Relaxed structures: F-43m ZnSe(110) on Pnma CaTiO3(010)

4 cells of ZnSe(110) on 3 of CaTiO3(010), with [001] along [100]; the film is strained by +0.8% and −3.5% in the plane and +1.6% along its normal. The learned potential PET-MAD placed the film on the substrate, for up to three pairs of terminations. DFT then relaxed up to 6 Å on each side of the interface, with the rest of the substrate held and the rest of the film rigid, and the same atoms of each slab alone.

The interface (30 Ca, 90 O, 40 Se, 30 Ti and 40 Zn atoms), relaxed in r2SCAN+rVV10:
230
Lattice="0 5.4441 0 -16.0876 0 0 0 0 51.84" pbc="T T F"
O -12.238 1.16 6.802
O -6.876 1.16 6.802
O -1.513 1.16 6.802
O -11.89 3.883 6.799
O -6.528 3.883 6.799
O -1.165 3.883 6.799
Ti -10.825 0.09 7.157
Ti -5.463 0.09 7.157
Ti -0.1 0.09 7.157
Ti -13.305 2.813 7.158
Ti -7.942 2.813 7.158
Ti -2.58 2.813 7.158
O -14.882 1.425 7.323
O -9.52 1.425 7.323
O -4.157 1.425 7.323
O -14.608 4.148 7.325
O -9.246 4.148 7.325
O -3.884 4.148 7.325
Ca -13.496 0.178 8.826
Ca -8.133 0.178 8.826
Ca -2.771 0.178 8.826
Ca -15.996 2.899 8.827
Ca -10.633 2.899 8.827
Ca -5.271 2.899 8.827
O -12.972 2.633 8.963
O -7.61 2.633 8.963
O -2.247 2.633 8.963
O -11.156 5.353 8.963
O -5.794 5.353 8.963
O -0.431 5.353 8.963
O -14.957 1.59 10.539
O -9.594 1.59 10.539
O -4.232 1.59 10.539
O -14.535 4.312 10.54
O -9.172 4.312 10.54
O -3.81 4.312 10.54
Ti -13.419 2.653 10.879
Ti -8.056 2.653 10.879
Ti -2.694 2.653 10.879
Ti -16.074 5.375 10.88
Ti -10.712 5.375 10.88
Ti -5.349 5.375 10.88
O -12.274 1.172 11.182
O -6.912 1.172 11.182
O -1.549 1.172 11.182
O -11.855 3.894 11.182
O -6.492 3.894 11.182
O -1.13 3.894 11.182
O -15.679 0.099 12.749
O -10.317 0.099 12.749
O -4.954 0.099 12.749
Ca -10.769 2.497 12.749
Ca -5.406 2.497 12.749
Ca -0.044 2.497 12.749
O -13.814 2.821 12.749
O -8.452 2.821 12.749
O -3.089 2.821 12.749
Ca -13.362 5.219 12.749
Ca -8 5.219 12.749
Ca -2.637 5.219 12.749
O -12.284 1.143 14.35
O -6.922 1.143 14.35
O -1.559 1.143 14.35
O -11.847 3.865 14.35
O -6.485 3.865 14.35
O -1.122 3.865 14.35
Ti -10.725 0 14.654
Ti -5.362 0 14.654
Ti 0 0 14.654
Ti -13.406 2.722 14.654
Ti -8.044 2.722 14.654
Ti -2.681 2.722 14.654
O -14.966 1.579 14.958
O -9.603 1.579 14.958
O -4.24 1.579 14.958
O -14.528 4.302 14.958
O -9.166 4.302 14.958
O -3.803 4.302 14.958
Ca -13.45 0.225 16.559
Ca -8.088 0.225 16.559
Ca -2.725 0.225 16.559
O -12.998 2.623 16.559
O -7.636 2.623 16.559
O -2.273 2.623 16.559
Ca -16.044 2.947 16.559
Ca -10.681 2.947 16.559
Ca -5.319 2.947 16.559
O -11.133 5.345 16.559
O -5.771 5.345 16.559
O -0.408 5.345 16.559
O -14.966 1.579 18.16
O -9.603 1.579 18.16
O -4.24 1.579 18.16
O -14.528 4.302 18.16
O -9.166 4.302 18.16
O -3.803 4.302 18.16
Ti -10.725 0 18.464
Ti -5.362 0 18.464
Ti 0 0 18.464
Ti -13.406 2.722 18.464
Ti -8.044 2.722 18.464
Ti -2.681 2.722 18.464
O -12.284 1.143 18.768
O -6.922 1.143 18.768
O -1.559 1.143 18.768
O -11.847 3.865 18.768
O -6.485 3.865 18.768
O -1.122 3.865 18.768
O -4.969 0.08 20.335
Ca -5.38 2.498 20.331
O -13.816 2.856 20.329
Ca -13.346 5.205 20.315
Ca -7.988 5.197 20.311
Ca -2.691 5.239 20.345
O -15.695 0.04 20.392
O -10.323 0.087 20.4
Ca -10.761 2.512 20.351
Ca -0.059 2.535 20.38
O -8.48 2.841 20.352
O -3.012 2.841 20.369
O -12.311 1.098 21.931
O -7.001 1.085 21.934
O -1.552 1.104 22.012
O -6.489 3.83 21.979
O -11.843 3.86 22.044
Ti -16.029 0.026 22.225
Ti -10.723 0.053 22.276
Ti -5.399 0.055 22.322
Ti -13.397 2.741 22.311
Ti -8.025 2.748 22.326
O -1.11 3.9 22.262
O -15.005 1.62 22.428
O -4.34 1.647 22.439
Ti -2.743 2.733 22.363
O -9.666 1.584 22.584
O -14.555 4.309 22.584
O -9.222 4.299 22.646
O -3.79 4.333 22.587
Ca -2.459 0.149 23.991
Ca -13.454 0.257 23.975
Ca -8.012 0.252 23.997
Ca -10.817 2.945 24.026
Ca -5.418 2.966 24.01
O -2.443 2.416 24.143
O -13.058 2.491 24.075
O -7.64 2.533 24.109
Ca -0.079 2.739 24.067
O -5.763 5.397 24.113
O -11.19 0.033 24.359
O -0.079 0.35 24.458
Zn -11.462 5.33 26.31
Zn -15.801 0.024 26.359
Se -9.456 3.963 26.602
Se -13.689 4.225 26.566
Se -1.636 4.011 26.678
Se -5.527 3.931 26.825
Zn -7.516 5.049 27.379
Zn -3.574 5.096 27.413
Se -15.598 1.391 28.53
Se -11.643 1.355 28.467
Zn -13.619 2.855 28.552
Zn -9.725 2.769 28.703
Zn -1.414 2.81 28.759
Se -7.636 1.42 28.854
Se -3.493 1.452 28.896
Zn -5.567 2.669 28.871
Zn -15.562 0.124 30.645
Zn -11.654 0.13 30.627
Se -13.606 4.109 30.692
Se -9.659 4.124 30.733
Se -5.579 4.143 30.795
Se -1.486 4.152 30.774
Zn -7.637 5.442 30.824
Zn -3.521 5.441 30.832
Se -15.626 1.408 32.77
Se -11.604 1.408 32.77
Se -7.582 1.408 32.77
Se -3.56 1.408 32.77
Zn -13.615 2.78 32.77
Zn -9.593 2.78 32.77
Zn -5.571 2.78 32.77
Zn -1.549 2.78 32.77
Zn -15.626 0.058 34.797
Zn -11.604 0.058 34.797
Zn -7.582 0.058 34.797
Zn -3.56 0.058 34.797
Se -13.615 4.13 34.797
Se -9.593 4.13 34.797
Se -5.571 4.13 34.797
Se -1.549 4.13 34.797
Se -15.626 1.408 36.824
Se -11.604 1.408 36.824
Se -7.582 1.408 36.824
Se -3.56 1.408 36.824
Zn -13.615 2.78 36.824
Zn -9.593 2.78 36.824
Zn -5.571 2.78 36.824
Zn -1.549 2.78 36.824
Zn -15.626 0.058 38.851
Zn -11.604 0.058 38.851
Zn -7.582 0.058 38.851
Zn -3.56 0.058 38.851
Se -13.615 4.13 38.851
Se -9.593 4.13 38.851
Se -5.571 4.13 38.851
Se -1.549 4.13 38.851
Zn -13.613 2.764 40.849
Zn -9.591 2.764 40.849
Zn -5.57 2.764 40.849
Zn -1.548 2.764 40.849
Se -15.625 1.39 40.898
Se -11.603 1.39 40.898
Se -7.582 1.39 40.898
Se -3.56 1.39 40.898
Se -13.616 4.135 42.872
Se -9.594 4.135 42.872
Se -5.572 4.135 42.872
Se -1.55 4.135 42.872
Zn -15.626 0.072 42.986
Zn -11.604 0.072 42.986
Zn -7.582 0.072 42.986
Zn -3.56 0.072 42.986
Zn -13.621 2.365 44.469
Zn -9.599 2.365 44.469
Zn -5.577 2.365 44.469
Zn -1.556 2.365 44.469
Se -15.631 1.27 45.1
Se -11.609 1.27 45.1
Se -7.587 1.27 45.1
Se -3.565 1.27 45.1

The strained slab of F-43m ZnSe(110) alone (40 Se and 40 Zn atoms), relaxed in r2SCAN+rVV10:
80
Lattice="0 5.4441 0 -16.0876 0 0 0 0 32" pbc="T T F"
Se -13.616 4.011 6.71
Se -9.594 4.011 6.71
Se -5.572 4.011 6.71
Se -1.551 4.011 6.71
Zn -15.629 5.111 7.339
Zn -11.607 5.111 7.339
Zn -7.585 5.111 7.339
Zn -3.563 5.111 7.339
Zn -13.613 2.817 8.826
Zn -9.591 2.817 8.826
Zn -5.569 2.817 8.826
Zn -1.548 2.817 8.826
Se -15.626 1.435 8.938
Se -11.604 1.435 8.938
Se -7.582 1.435 8.938
Se -3.56 1.435 8.938
Se -13.614 4.134 10.914
Se -9.592 4.134 10.914
Se -5.57 4.134 10.914
Se -1.548 4.134 10.914
Zn -15.624 0.065 10.96
Zn -11.602 0.065 10.96
Zn -7.58 0.065 10.96
Zn -3.558 0.065 10.96
Se -15.625 1.431 12.959
Se -11.603 1.431 12.959
Se -7.582 1.431 12.959
Se -3.56 1.431 12.959
Zn -13.614 2.803 12.959
Zn -9.593 2.803 12.959
Zn -5.571 2.803 12.959
Zn -1.549 2.803 12.959
Zn -15.625 0.081 14.986
Zn -11.603 0.081 14.986
Zn -7.582 0.081 14.986
Zn -3.56 0.081 14.986
Se -13.614 4.154 14.986
Se -9.592 4.154 14.986
Se -5.571 4.154 14.986
Se -1.549 4.154 14.986
Se -15.625 1.431 17.014
Se -11.603 1.431 17.014
Se -7.582 1.431 17.014
Se -3.56 1.431 17.014
Zn -13.614 2.803 17.014
Zn -9.593 2.803 17.014
Zn -5.571 2.803 17.014
Zn -1.549 2.803 17.014
Zn -15.625 0.081 19.041
Zn -11.603 0.081 19.041
Zn -7.582 0.081 19.041
Zn -3.56 0.081 19.041
Se -13.614 4.154 19.041
Se -9.592 4.154 19.041
Se -5.571 4.154 19.041
Se -1.549 4.154 19.041
Zn -13.613 2.788 21.039
Zn -9.591 2.788 21.039
Zn -5.569 2.788 21.039
Zn -1.547 2.788 21.039
Se -15.625 1.413 21.087
Se -11.603 1.413 21.087
Se -7.581 1.413 21.087
Se -3.559 1.413 21.087
Se -13.615 4.158 23.061
Se -9.593 4.158 23.061
Se -5.572 4.158 23.061
Se -1.55 4.158 23.061
Zn -15.625 0.095 23.175
Zn -11.603 0.095 23.175
Zn -7.581 0.095 23.175
Zn -3.559 0.095 23.175
Zn -13.621 2.388 24.658
Zn -9.599 2.388 24.658
Zn -5.577 2.388 24.658
Zn -1.555 2.388 24.658
Se -15.63 1.293 25.29
Se -11.608 1.293 25.29
Se -7.586 1.293 25.29
Se -3.564 1.293 25.29

The interface (30 Ca, 90 O, 40 Se, 30 Ti and 40 Zn atoms), relaxed in r2SCAN+rVV10:
230
Lattice="0 5.4441 0 -16.0876 0 0 0 0 51.84" pbc="T T F"
O -13.061 2.587 6.809
O -7.698 2.587 6.809
O -2.336 2.587 6.809
O -11.067 5.307 6.809
O -5.704 5.307 6.809
O -0.342 5.307 6.809
Ca -13.314 0.259 7.019
Ca -7.951 0.259 7.019
Ca -2.589 0.259 7.019
Ca -10.811 2.984 7.019
Ca -5.448 2.984 7.019
Ca -0.086 2.984 7.019
O -14.991 1.595 8.425
O -9.629 1.595 8.425
O -4.266 1.595 8.425
O -14.5 4.319 8.425
O -9.137 4.319 8.425
O -3.775 4.319 8.425
Ti -16.085 0.055 8.661
Ti -10.722 0.055 8.661
Ti -5.36 0.055 8.661
Ti -13.406 2.776 8.66
Ti -8.043 2.776 8.66
Ti -2.681 2.776 8.66
O -12.312 1.091 8.974
O -6.95 1.091 8.974
O -1.587 1.091 8.974
O -11.817 3.814 8.973
O -6.455 3.814 8.973
O -1.092 3.814 8.973
O -15.691 0.098 10.62
O -10.329 0.098 10.62
O -4.966 0.098 10.62
Ca -10.751 2.506 10.646
Ca -5.388 2.506 10.646
Ca -0.026 2.506 10.646
O -13.802 2.821 10.621
O -8.439 2.821 10.621
O -3.077 2.821 10.621
Ca -13.379 5.226 10.646
Ca -8.017 5.226 10.646
Ca -2.654 5.226 10.646
O -12.284 1.143 12.203
O -6.922 1.143 12.203
O -1.559 1.143 12.203
O -11.847 3.865 12.203
O -6.485 3.865 12.203
O -1.122 3.865 12.203
Ti -10.725 0 12.507
Ti -5.362 0 12.507
Ti 0 0 12.507
Ti -13.406 2.722 12.507
Ti -8.044 2.722 12.507
Ti -2.681 2.722 12.507
O -14.966 1.579 12.811
O -9.603 1.579 12.811
O -4.24 1.579 12.811
O -14.528 4.302 12.811
O -9.166 4.302 12.811
O -3.803 4.302 12.811
Ca -13.45 0.225 14.412
Ca -8.088 0.225 14.412
Ca -2.725 0.225 14.412
O -12.998 2.623 14.412
O -7.636 2.623 14.412
O -2.273 2.623 14.412
Ca -16.044 2.947 14.412
Ca -10.681 2.947 14.412
Ca -5.319 2.947 14.412
O -11.133 5.345 14.412
O -5.771 5.345 14.412
O -0.408 5.345 14.412
O -14.966 1.579 16.013
O -9.603 1.579 16.013
O -4.24 1.579 16.013
O -14.528 4.302 16.013
O -9.166 4.302 16.013
O -3.803 4.302 16.013
Ti -10.725 0 16.317
Ti -5.362 0 16.317
Ti 0 0 16.317
Ti -13.406 2.722 16.317
Ti -8.044 2.722 16.317
Ti -2.681 2.722 16.317
O -12.284 1.143 16.621
O -6.922 1.143 16.621
O -1.559 1.143 16.621
O -11.847 3.865 16.621
O -6.485 3.865 16.621
O -1.122 3.865 16.621
O -15.679 0.099 18.222
O -10.317 0.099 18.222
O -4.954 0.099 18.222
Ca -10.769 2.497 18.222
Ca -5.406 2.497 18.222
Ca -0.044 2.497 18.222
O -13.814 2.821 18.222
O -8.452 2.821 18.222
O -3.089 2.821 18.222
Ca -13.362 5.219 18.222
Ca -8 5.219 18.222
Ca -2.637 5.219 18.222
O -6.916 1.179 19.749
O -12.292 1.173 19.752
O -1.56 1.16 19.764
O -11.861 3.9 19.895
O -6.503 3.89 19.872
O -1.136 3.908 19.867
Ti -13.433 2.619 20.095
Ti -8.058 2.625 20.116
Ti -2.683 2.628 20.119
Ti -16.052 5.388 20.108
Ti -10.696 5.381 20.092
Ti -5.343 5.38 20.097
O -9.621 1.62 20.33
O -15.008 1.627 20.357
O -4.236 1.58 20.378
O -14.542 4.33 20.473
O -9.183 4.316 20.461
O -3.844 4.294 20.453
O -11.038 0.222 22.002
O -5.846 0.162 22.003
O -13.066 2.481 22.009
O -2.238 2.494 22.01
Ca -8.152 0.113 22.148
Ca -2.711 0.114 22.063
O -0.395 0.118 22.065
O -7.7 2.464 22.059
Ca -16.034 2.821 22.14
Ca -10.678 2.774 22.12
Ca -5.364 2.759 22.081
Ca -13.432 0.088 22.207
O -3.946 4.103 23.417
O -4.022 1.346 23.568
O -14.672 4.113 23.604
O -9.307 4.085 23.591
O -14.817 1.387 23.733
Ti -5.375 0.022 23.766
Ti -10.814 0.097 23.822
O -9.373 1.346 23.842
Ti -13.367 2.772 23.813
Ti -2.704 2.807 23.836
O -11.976 4.004 23.763
Ti -0.07 0.043 23.878
Ti -8.035 2.832 23.92
O -6.556 3.926 23.91
O -1.27 3.934 23.959
O -12.145 1.244 24.22
O -6.537 1.183 24.588
O -1.403 1.172 24.559
Zn -5.969 1.793 26.389
Se -3.789 2.948 26.427
Zn -1.629 1.688 26.492
Se -7.992 3.147 26.626
Se -15.818 3.226 26.568
Se -11.921 3.193 26.673
Zn -9.962 1.998 27.184
Zn -13.913 2.053 27.262
Zn -3.798 4.319 28.449
Se -5.787 0.346 28.466
Se -1.826 0.322 28.537
Zn -15.981 4.329 28.676
Zn -11.915 4.403 28.747
Zn -7.761 4.448 28.671
Se -13.938 0.272 28.793
Se -9.864 0.259 28.769
Zn -5.788 1.608 30.596
Zn -1.875 1.621 30.623
Se -3.834 3.066 30.603
Zn -13.917 1.692 30.748
Zn -9.829 1.696 30.732
Se -15.945 3.007 30.708
Se -11.875 3.006 30.727
Se -7.801 3.025 30.661
Se -13.885 0.301 32.702
Se -9.863 0.301 32.702
Se -5.841 0.301 32.702
Se -1.819 0.301 32.702
Zn -15.896 4.374 32.702
Zn -11.874 4.374 32.702
Zn -7.852 4.374 32.702
Zn -3.83 4.374 32.702
Zn -13.885 1.652 34.729
Zn -9.863 1.652 34.729
Zn -5.841 1.652 34.729
Zn -1.819 1.652 34.729
Se -15.896 3.023 34.729
Se -11.874 3.023 34.729
Se -7.852 3.023 34.729
Se -3.83 3.023 34.729
Se -13.885 0.301 36.757
Se -9.863 0.301 36.757
Se -5.841 0.301 36.757
Se -1.819 0.301 36.757
Zn -15.896 4.374 36.756
Zn -11.874 4.374 36.756
Zn -7.852 4.374 36.756
Zn -3.83 4.374 36.756
Zn -13.885 1.652 38.784
Zn -9.863 1.652 38.784
Zn -5.841 1.652 38.784
Zn -1.819 1.652 38.784
Se -15.896 3.023 38.784
Se -11.874 3.023 38.784
Se -7.852 3.023 38.784
Se -3.83 3.023 38.784
Se -13.884 0.32 40.83
Se -9.863 0.32 40.83
Se -5.841 0.32 40.83
Se -1.819 0.32 40.83
Zn -15.894 4.389 40.782
Zn -11.873 4.389 40.782
Zn -7.851 4.389 40.782
Zn -3.829 4.389 40.782
Se -15.897 3.019 42.804
Se -11.875 3.019 42.804
Se -7.853 3.019 42.804
Se -3.831 3.019 42.804
Zn -13.885 1.638 42.918
Zn -9.863 1.638 42.918
Zn -5.841 1.638 42.918
Zn -1.819 1.638 42.918
Zn -15.902 4.789 44.401
Zn -11.88 4.789 44.401
Zn -7.858 4.789 44.401
Zn -3.837 4.789 44.401
Se -13.89 0.44 45.033
Se -9.868 0.44 45.033
Se -5.846 0.44 45.033
Se -1.824 0.44 45.033
